Relaxed structures: P3121 BeF2(10-10) on Cmc21 Si2N2O(010)

2 cells of BeF2(10-10) on 1 of Si2N2O(010), with [0001] along [001]; the film is strained by −3.8% and −4.8% in the plane and +3.3% along its normal. The learned potential PET-MAD placed the film on the substrate, for up to three pairs of terminations. DFT then relaxed up to 6 Å on each side of the interface, with the rest of the substrate held and the rest of the film rigid, and the same atoms of each slab alone.

The interface (30 Be, 60 F, 28 N, 14 O and 28 Si atoms), relaxed in r2SCAN+rVV10:
160
Lattice="4.8488 0 0 0 8.8743 0 0 0 53.76" pbc="T T F"
N 3.146 2.575 7.421
O 0.42 4.437 7.406
N 3.148 6.303 7.417
Si 4.65 2.983 7.778
Si 4.651 5.891 7.777
O 2.526 0.001 8.314
Si 2.441 1.605 8.585
Si 2.442 7.27 8.583
N 0.771 2.058 8.802
N 0.772 6.817 8.8
N 3.169 1.896 10.169
N 3.17 6.978 10.169
Si 4.847 1.571 10.297
Si 4.848 7.303 10.294
O 0.305 0 10.539
O 2.665 4.436 11.039
Si 2.427 2.857 11.382
Si 2.427 6.016 11.383
N 0.75 2.496 11.539
N 0.751 6.38 11.539
N 3.174 2.507 12.9
N 3.174 6.367 12.9
Si 4.848 2.869 13.047
Si 4.848 6.005 13.047
O 0.255 4.437 13.388
O 2.679 0 13.792
Si 2.423 1.568 14.132
Si 2.423 7.306 14.132
N 0.749 1.93 14.28
N 0.749 6.944 14.28
N 3.174 1.93 15.645
N 3.174 6.944 15.645
Si 4.848 1.568 15.792
Si 4.848 7.306 15.792
O 0.255 0 16.133
O 2.679 4.437 16.536
Si 2.423 2.869 16.877
Si 2.423 6.005 16.877
N 0.749 2.507 17.024
N 0.749 6.367 17.024
N 3.174 2.507 18.389
N 3.174 6.367 18.389
Si 4.848 2.869 18.537
Si 4.848 6.005 18.537
O 0.255 4.437 18.877
O 2.679 0 19.281
Si 2.423 1.568 19.621
Si 2.423 7.306 19.621
N 0.749 1.93 19.769
N 0.749 6.944 19.769
N 3.17 1.949 21.126
N 3.18 6.942 21.137
Si 4.842 1.573 21.277
Si 0.005 7.311 21.287
O 0.246 0.007 21.622
O 2.68 4.454 22.096
Si 2.408 2.875 22.362
Si 2.438 6.034 22.396
N 0.739 2.505 22.511
N 0.767 6.404 22.54
N 3.157 2.433 23.851
N 3.206 6.468 23.896
Si 4.827 2.835 24.035
Si 0.024 6.018 24.058
O 0.13 4.422 24.312
O 2.628 0.026 25.091
Si 2.323 1.608 25.081
Si 2.372 7.304 25.134
N 0.711 1.972 25.306
N 0.805 6.764 25.376
F 3.167 2.192 26.402
F 3.26 6.964 26.491
Be 0.016 1.889 26.781
Be 0.107 6.546 26.836
F 4.479 5.207 27.529
F 4.481 0.601 27.573
F 0.787 2.728 27.88
F 0.889 7.279 27.969
F 3.199 3.305 28.658
Be 3.668 4.763 28.78
Be 3.683 0.301 28.864
F 3.268 7.702 28.883
F 2.342 1.074 28.999
Be 1.879 2.553 28.974
F 2.317 5.503 29.013
Be 1.918 6.982 29.087
F 4.545 4.905 30.047
F 4.584 0.517 30.091
F 1.369 3.039 30.353
F 1.353 7.436 30.444
Be 0.3 3.914 31.067
Be 0.289 8.353 31.093
F 4.075 2.956 31.63
F 4.046 7.409 31.634
F 0.877 0.284 32.259
F 0.877 4.721 32.259
F 3.193 0.933 32.81
F 3.193 5.37 32.81
Be 3.624 2.388 32.984
Be 3.624 6.825 32.984
Be 1.968 0.171 33.341
Be 1.968 4.608 33.341
F 2.395 3.15 33.509
F 2.395 7.587 33.509
F 4.715 2.504 34.068
F 4.715 6.941 34.068
F 1.504 0.716 34.699
F 1.504 5.153 34.699
Be 0.374 1.624 35.224
Be 0.374 6.061 35.224
F 4.104 0.703 35.752
F 4.104 5.14 35.752
F 0.877 2.502 36.384
F 0.877 6.939 36.384
F 3.193 3.151 36.935
F 3.193 7.589 36.935
Be 3.624 0.17 37.109
Be 3.624 4.607 37.109
Be 1.968 2.389 37.466
Be 1.968 6.827 37.466
F 2.395 0.932 37.634
F 2.395 5.369 37.634
F 4.715 0.285 38.193
F 4.715 4.723 38.193
F 1.504 2.934 38.824
F 1.504 7.371 38.824
Be 0.374 3.842 39.35
Be 0.374 8.28 39.35
F 4.104 2.922 39.877
F 4.104 7.359 39.877
F 0.877 0.284 40.509
F 0.877 4.721 40.509
F 3.193 0.933 41.06
F 3.193 5.37 41.06
Be 3.644 2.389 41.237
Be 3.644 6.826 41.237
Be 1.961 0.159 41.591
Be 1.961 4.596 41.591
F 2.411 3.143 41.768
F 2.411 7.58 41.768
F 4.758 2.557 42.296
F 4.758 6.994 42.296
F 1.402 0.65 42.936
F 1.402 5.087 42.936
Be 0.407 1.694 43.476
Be 0.407 6.132 43.476
F 4.019 1.107 44.156
F 4.019 5.544 44.156
F 1.161 2.525 44.552
F 1.161 6.962 44.552
F 3.203 3.63 45.394
F 3.203 8.067 45.394
Be 2.27 2.513 45.535
Be 2.27 6.95 45.535
Be 3.975 0.514 45.642
Be 3.975 4.951 45.642
F 0.433 0.373 46.241
F 0.433 4.81 46.241
F 2.873 1.431 46.349
F 2.873 5.868 46.349

The strained slab of P3121 BeF2(10-10) alone (30 Be and 60 F atoms), relaxed in r2SCAN+rVV10:
90
Lattice="4.8488 0 0 0 8.8743 0 0 0 33.6" pbc="T T F"
F 3.98 2.933 6.65
F 3.99 7.366 6.643
Be 4.639 2.307 7.702
Be 4.643 6.742 7.699
F 4.282 0.946 8.297
F 4.283 5.382 8.297
F 0.969 2.883 8.496
F 0.969 7.32 8.497
F 3.28 3.293 9.37
F 3.28 7.729 9.368
Be 3.587 0.369 9.528
Be 3.588 4.807 9.529
Be 1.913 2.59 9.668
Be 1.913 7.027 9.668
F 2.237 1.087 9.776
F 2.238 5.525 9.777
F 4.483 0.515 10.777
F 4.484 4.953 10.777
F 1.365 3.113 11.012
F 1.365 7.551 11.012
Be 0.284 3.947 11.748
Be 0.284 8.384 11.748
F 4.082 2.96 12.305
F 4.082 7.397 12.305
F 0.883 0.292 12.934
F 0.883 4.729 12.934
F 3.198 0.941 13.485
F 3.198 5.378 13.485
Be 3.629 2.396 13.658
Be 3.629 6.833 13.658
Be 1.974 0.179 14.016
Be 1.974 4.616 14.016
F 2.401 3.158 14.184
F 2.401 7.596 14.184
F 4.72 2.512 14.742
F 4.72 6.949 14.742
F 1.509 0.724 15.373
F 1.509 5.161 15.373
Be 0.38 1.632 15.899
Be 0.38 6.069 15.899
F 4.109 0.711 16.426
F 4.109 5.149 16.426
F 0.883 2.51 17.059
F 0.883 6.948 17.059
F 3.198 3.16 17.61
F 3.198 7.597 17.61
Be 3.629 0.178 17.783
Be 3.629 4.615 17.783
Be 1.974 2.398 18.141
Be 1.974 6.835 18.141
F 2.401 0.94 18.309
F 2.401 5.377 18.309
F 4.72 0.294 18.868
F 4.72 4.731 18.868
F 1.509 2.942 19.498
F 1.509 7.379 19.498
Be 0.38 3.851 20.024
Be 0.38 8.288 20.024
F 4.109 2.93 20.551
F 4.109 7.367 20.551
F 0.883 0.292 21.184
F 0.883 4.729 21.184
F 3.198 0.941 21.735
F 3.198 5.378 21.735
Be 3.649 2.397 21.911
Be 3.649 6.834 21.911
Be 1.966 0.167 22.265
Be 1.966 4.604 22.265
F 2.417 3.151 22.442
F 2.417 7.588 22.442
F 4.763 2.565 22.97
F 4.763 7.002 22.97
F 1.407 0.658 23.61
F 1.407 5.096 23.61
Be 0.412 1.703 24.151
Be 0.412 6.14 24.151
F 4.024 1.115 24.83
F 4.024 5.553 24.83
F 1.166 2.534 25.226
F 1.166 6.971 25.226
F 3.208 3.638 26.069
F 3.208 8.076 26.069
Be 2.276 2.521 26.209
Be 2.276 6.958 26.209
Be 3.98 0.522 26.316
Be 3.98 4.959 26.316
F 0.438 0.381 26.915
F 0.438 4.819 26.915
F 2.878 1.439 27.023
F 2.878 5.876 27.023

The interface (30 Be, 60 F, 28 N, 14 O and 28 Si atoms), relaxed in r2SCAN+rVV10:
160
Lattice="4.8488 0 0 0 8.8743 0 0 0 53.76" pbc="T T F"
O 2.941 0.002 7.125
N 0.738 1.727 7.668
N 0.739 7.149 7.669
Si 2.283 1.341 7.799
Si 2.285 7.535 7.795
N 3.2 1.956 9.042
N 3.2 6.92 9.041
Si 0.031 1.547 9.176
Si 0.031 7.331 9.177
O 0.117 0.002 9.736
O 2.716 4.438 9.929
Si 2.417 2.892 10.283
Si 2.416 5.984 10.283
N 0.75 2.534 10.41
N 0.75 6.344 10.411
N 3.174 2.513 11.78
N 3.175 6.363 11.779
Si 0 2.872 11.924
Si 0 6.002 11.925
O 0.246 4.437 12.281
O 2.679 0 12.665
Si 2.423 1.568 13.006
Si 2.423 7.306 13.006
N 0.749 1.93 13.153
N 0.749 6.944 13.153
N 3.174 1.93 14.518
N 3.174 6.944 14.518
Si 4.848 1.568 14.666
Si 4.848 7.306 14.666
O 0.255 0 15.006
O 2.679 4.437 15.41
Si 2.423 2.869 15.75
Si 2.423 6.005 15.75
N 0.749 2.507 15.898
N 0.749 6.367 15.898
N 3.174 2.507 17.263
N 3.174 6.367 17.263
Si 4.848 2.869 17.41
Si 4.848 6.005 17.41
O 0.255 4.437 17.751
O 2.679 0 18.155
Si 2.423 1.568 18.495
Si 2.423 7.306 18.495
N 0.749 1.93 18.643
N 0.749 6.944 18.643
N 3.174 1.93 20.008
N 3.174 6.944 20.008
Si 4.848 1.568 20.155
Si 4.848 7.306 20.155
O 0.257 -0.001 20.504
O 2.697 4.436 20.909
Si 2.426 2.869 21.245
Si 2.43 6.003 21.244
N 0.748 2.515 21.382
N 0.751 6.347 21.369
N 3.17 2.513 22.767
N 3.18 6.367 22.764
Si 4.844 2.868 22.891
Si 0.002 5.985 22.873
O 0.271 4.428 23.245
O 2.666 0.011 23.65
Si 2.438 1.586 24.03
Si 2.445 7.308 24.02
N 0.745 1.912 24.116
N 0.759 6.932 24.089
Si 4.79 1.445 25.535
N 3.188 1.934 25.541
N 3.175 6.986 25.545
Si 4.81 7.297 25.531
O 0.347 8.806 25.979
F 0.779 2.185 26.742
F 0.789 6.377 26.65
Be 2.523 2.226 27.026
Be 2.486 6.749 27.012
F 3.316 5.754 27.872
F 3.316 1.291 27.997
F 2.193 3.379 28.085
F 2.078 7.814 28.096
F 4.662 3.866 28.836
F 4.6 8.286 28.957
Be 4.186 5.308 29.074
Be 4.213 0.884 29.172
Be 1.127 3.147 29.206
F 0.71 1.652 29.314
F 0.672 6.082 29.315
Be 1.081 7.568 29.257
F 3.355 5.407 30.372
F 3.398 1.015 30.465
F 1.625 3.613 30.59
F 1.645 8.051 30.605
Be 2.702 4.419 31.357
Be 2.716 8.858 31.376
F 3.741 3.426 31.923
F 3.748 7.851 31.922
F 2.094 0.755 32.551
F 2.094 5.192 32.551
F 4.627 1.404 33.102
F 4.627 5.841 33.102
Be 4.197 2.859 33.276
Be 4.197 7.296 33.276
Be 1.003 0.642 33.633
Be 1.003 5.079 33.633
F 0.576 3.621 33.801
F 0.576 8.058 33.801
F 3.106 2.975 34.36
F 3.106 7.412 34.36
F 1.468 1.186 34.99
F 1.468 5.623 34.99
Be 2.597 2.095 35.516
Be 2.597 6.532 35.516
F 3.717 1.174 36.044
F 3.717 5.611 36.044
F 2.094 2.973 36.676
F 2.094 7.41 36.676
F 4.627 3.622 37.227
F 4.627 8.059 37.227
Be 4.197 0.64 37.401
Be 4.197 5.078 37.401
Be 1.003 2.86 37.758
Be 1.003 7.298 37.758
F 0.576 1.403 37.926
F 0.576 5.84 37.926
F 3.106 0.756 38.485
F 3.106 5.193 38.485
F 1.468 3.405 39.115
F 1.468 7.842 39.115
Be 2.597 4.313 39.642
Be 2.597 8.751 39.642
F 3.717 3.393 40.169
F 3.717 7.83 40.169
F 2.094 0.755 40.801
F 2.094 5.192 40.801
F 4.627 1.404 41.352
F 4.627 5.841 41.352
Be 4.177 2.86 41.529
Be 4.177 7.297 41.529
Be 1.01 0.63 41.883
Be 1.01 5.067 41.883
F 0.56 3.614 42.06
F 0.56 8.051 42.06
F 3.062 3.027 42.588
F 3.062 7.465 42.588
F 1.569 1.121 43.228
F 1.569 5.558 43.228
Be 2.565 2.165 43.768
Be 2.565 6.602 43.768
F 3.802 1.578 44.447
F 3.802 6.015 44.447
F 1.81 2.996 44.843
F 1.81 7.433 44.843
F 4.617 4.101 45.686
F 4.617 8.538 45.686
Be 0.701 2.984 45.827
Be 0.701 7.421 45.827
Be 3.846 0.985 45.934
Be 3.846 5.422 45.934
F 2.538 0.844 46.532
F 2.538 5.281 46.532
F 0.098 1.902 46.64
F 0.098 6.339 46.64

The interface (30 Be, 60 F, 28 N, 14 O and 28 Si atoms), relaxed in r2SCAN+rVV10:
160
Lattice="4.8488 0 0 0 8.8743 0 0 0 53.76" pbc="T T F"
N 3.146 2.575 7.323
O 0.42 4.437 7.308
N 3.148 6.303 7.318
Si 4.65 2.983 7.679
Si 4.651 5.891 7.678
O 2.526 0.001 8.216
Si 2.441 1.605 8.486
Si 2.442 7.27 8.485
N 0.771 2.058 8.703
N 0.772 6.817 8.701
N 3.169 1.896 10.07
N 3.17 6.978 10.07
Si 4.847 1.571 10.198
Si 4.848 7.303 10.196
O 0.305 0 10.44
O 2.665 4.436 10.941
Si 2.427 2.857 11.284
Si 2.427 6.016 11.284
N 0.75 2.496 11.441
N 0.751 6.38 11.441
N 3.174 2.507 12.801
N 3.174 6.367 12.801
Si 4.848 2.869 12.949
Si 4.848 6.005 12.949
O 0.255 4.437 13.289
O 2.679 0 13.693
Si 2.423 1.568 14.034
Si 2.423 7.306 14.034
N 0.749 1.93 14.181
N 0.749 6.944 14.181
N 3.174 1.93 15.546
N 3.174 6.944 15.546
Si 4.848 1.568 15.694
Si 4.848 7.306 15.694
O 0.255 0 16.034
O 2.679 4.437 16.438
Si 2.423 2.869 16.778
Si 2.423 6.005 16.778
N 0.749 2.507 16.926
N 0.749 6.367 16.926
N 3.174 2.507 18.291
N 3.174 6.367 18.291
Si 4.848 2.869 18.438
Si 4.848 6.005 18.438
O 0.255 4.437 18.779
O 2.679 0 19.182
Si 2.423 1.568 19.523
Si 2.423 7.306 19.523
N 0.749 1.93 19.67
N 0.749 6.944 19.67
N 3.176 1.955 21.02
N 3.174 6.948 21.046
Si 4.845 1.574 21.176
Si 0 7.314 21.187
O 0.241 0.008 21.517
O 2.665 4.466 21.977
Si 2.413 2.885 22.246
Si 2.425 6.039 22.305
N 0.754 2.488 22.41
N 0.757 6.427 22.456
N 3.173 2.459 23.731
N 3.187 6.449 23.823
Si 4.846 2.815 23.939
Si 0.005 6.004 23.965
O 0.178 4.405 24.16
O 2.619 0.046 24.883
Si 2.328 1.634 24.933
Si 2.306 7.332 25.003
N 0.711 1.917 25.192
N 0.782 6.709 25.302
F 3.022 2.439 26.276
F 3.012 7.1 26.492
F 4.204 4.763 26.717
Be 0.509 5.886 26.743
Be 0.453 1.412 26.762
F 4.255 0.297 27.019
Be 3.789 3.458 27.385
F 1.674 5.179 27.501
F 1.684 0.793 27.574
F 0.119 2.58 27.72
Be 3.845 7.868 27.653
F 0.077 6.856 27.908
F 2.962 3.597 28.668
F 2.946 8.065 28.87
Be 1.9 0.325 29.03
Be 1.916 4.709 28.954
F 0.635 4.156 29.589
F 0.601 8.628 29.611
F 2.451 5.729 30.004
F 2.412 1.359 30.062
F 4.684 2.05 30.757
F 4.683 6.491 30.769
Be 0.198 3.525 30.914
Be 0.182 7.967 30.934
Be 3.429 1.294 31.232
Be 3.425 5.718 31.218
F 3.823 4.261 31.474
F 3.814 8.708 31.497
F 1.317 3.658 31.948
F 1.317 8.095 31.948
F 2.955 1.87 32.579
F 2.955 6.307 32.579
Be 1.826 2.778 33.105
Be 1.826 7.216 33.105
F 0.706 1.857 33.632
F 0.706 6.295 33.632
F 2.329 3.657 34.265
F 2.329 8.094 34.265
F 4.644 4.306 34.816
F 4.644 8.743 34.816
Be 0.226 1.324 34.989
Be 0.226 5.761 34.989
Be 3.42 3.544 35.347
Be 3.42 7.981 35.347
F 3.847 2.086 35.515
F 3.847 6.523 35.515
F 1.317 1.44 36.074
F 1.317 5.877 36.074
F 2.955 4.088 36.704
F 2.955 8.526 36.704
Be 1.826 0.56 37.23
Be 1.826 4.997 37.23
F 0.706 4.076 37.757
F 0.706 8.513 37.757
F 2.329 1.438 38.39
F 2.329 5.875 38.39
F 4.644 2.087 38.941
F 4.644 6.524 38.941
Be 0.226 3.543 39.114
Be 0.226 7.98 39.114
Be 3.42 1.325 39.472
Be 3.42 5.762 39.472
F 3.847 4.305 39.64
F 3.847 8.742 39.64
F 1.317 3.658 40.199
F 1.317 8.095 40.199
F 2.964 1.877 40.831
F 2.964 6.314 40.831
Be 1.878 2.832 41.37
Be 1.878 7.269 41.37
F 0.779 1.947 42.015
F 0.779 6.385 42.015
F 2.455 3.803 42.427
F 2.455 8.241 42.427
F 4.747 4.366 43.286
F 4.747 8.803 43.286
Be 0.238 1.433 43.355
Be 0.238 5.87 43.355
Be 3.428 3.628 43.613
Be 3.428 8.065 43.613
F 3.786 2.145 43.737
F 3.786 6.583 43.737
F 1.271 1.601 44.495
F 1.271 6.038 44.495
F 2.799 4.119 44.926
F 2.799 8.556 44.926
Be 1.603 0.444 45.447
Be 1.603 4.881 45.447
F 0.744 0.022 46.465
F 0.744 4.459 46.465

The strained slab of P3121 BeF2(10-10) alone (30 Be and 60 F atoms), relaxed in r2SCAN+rVV10:
90
Lattice="4.8488 0 0 0 8.8743 0 0 0 33.6" pbc="T T F"
F 2.326 0.538 6.602
F 1.692 2.979 6.623
F 3.778 4.763 6.559
F 4.762 0.724 6.744
Be 1.212 1.503 7.11
F 3.652 7.276 7.119
Be 3.011 3.562 7.17
Be 3.545 8.84 7.356
Be 3.882 5.872 7.693
F 3.739 2.756 8.091
F 2.651 5.227 8.511
F 1.232 1.581 8.631
F 0.3 5.93 8.6
F 3.216 0.065 8.892
Be 1.459 5.366 9.524
Be 1.975 0.695 9.614
F 0.91 4.055 10.092
F 0.98 8.471 10.112
F 2.183 6.065 10.742
F 2.384 1.566 10.797
F 4.595 6.582 11.235
F 4.73 2.106 11.333
Be 0.285 3.571 11.415
Be 0.294 8.013 11.415
Be 3.48 1.381 11.838
F 3.833 4.359 11.779
Be 3.35 5.826 11.763
F 3.884 8.78 11.881
F 1.32 3.679 12.557
F 1.32 8.116 12.557
F 2.958 1.89 13.188
F 2.958 6.327 13.188
Be 1.829 2.799 13.713
Be 1.829 7.236 13.713
F 0.709 1.878 14.241
F 0.709 6.315 14.241
F 2.332 3.677 14.873
F 2.332 8.114 14.873
F 4.647 4.326 15.424
F 4.647 8.763 15.424
Be 0.229 1.344 15.598
Be 0.229 5.781 15.598
Be 3.423 3.564 15.955
Be 3.423 8.001 15.955
F 3.85 2.106 16.123
F 3.85 6.543 16.123
F 1.32 1.46 16.682
F 1.32 5.897 16.682
F 2.958 4.109 17.313
F 2.958 8.546 17.313
Be 1.829 0.58 17.838
Be 1.829 5.017 17.838
F 0.709 4.096 18.366
F 0.709 8.534 18.366
F 2.332 1.458 18.998
F 2.332 5.895 18.998
F 4.647 2.107 19.549
F 4.647 6.545 19.549
Be 0.229 3.563 19.723
Be 0.229 8 19.723
Be 3.423 1.346 20.081
Be 3.423 5.783 20.081
F 3.85 4.325 20.248
F 3.85 8.762 20.248
F 1.32 3.679 20.807
F 1.32 8.116 20.807
F 2.967 1.897 21.44
F 2.967 6.335 21.44
Be 1.881 2.852 21.978
Be 1.881 7.289 21.978
F 0.782 1.968 22.624
F 0.782 6.405 22.624
F 2.458 3.824 23.035
F 2.458 8.261 23.035
F 4.75 4.386 23.894
F 4.75 8.823 23.894
Be 0.241 1.453 23.964
Be 0.241 5.89 23.964
Be 3.43 3.648 24.221
Be 3.43 8.085 24.221
F 3.789 2.166 24.345
F 3.789 6.603 24.345
F 1.274 1.621 25.104
F 1.274 6.058 25.104
F 2.802 4.139 25.535
F 2.802 8.577 25.535
Be 1.606 0.464 26.055
Be 1.606 4.902 26.055
F 0.747 0.042 27.073
F 0.747 4.479 27.073
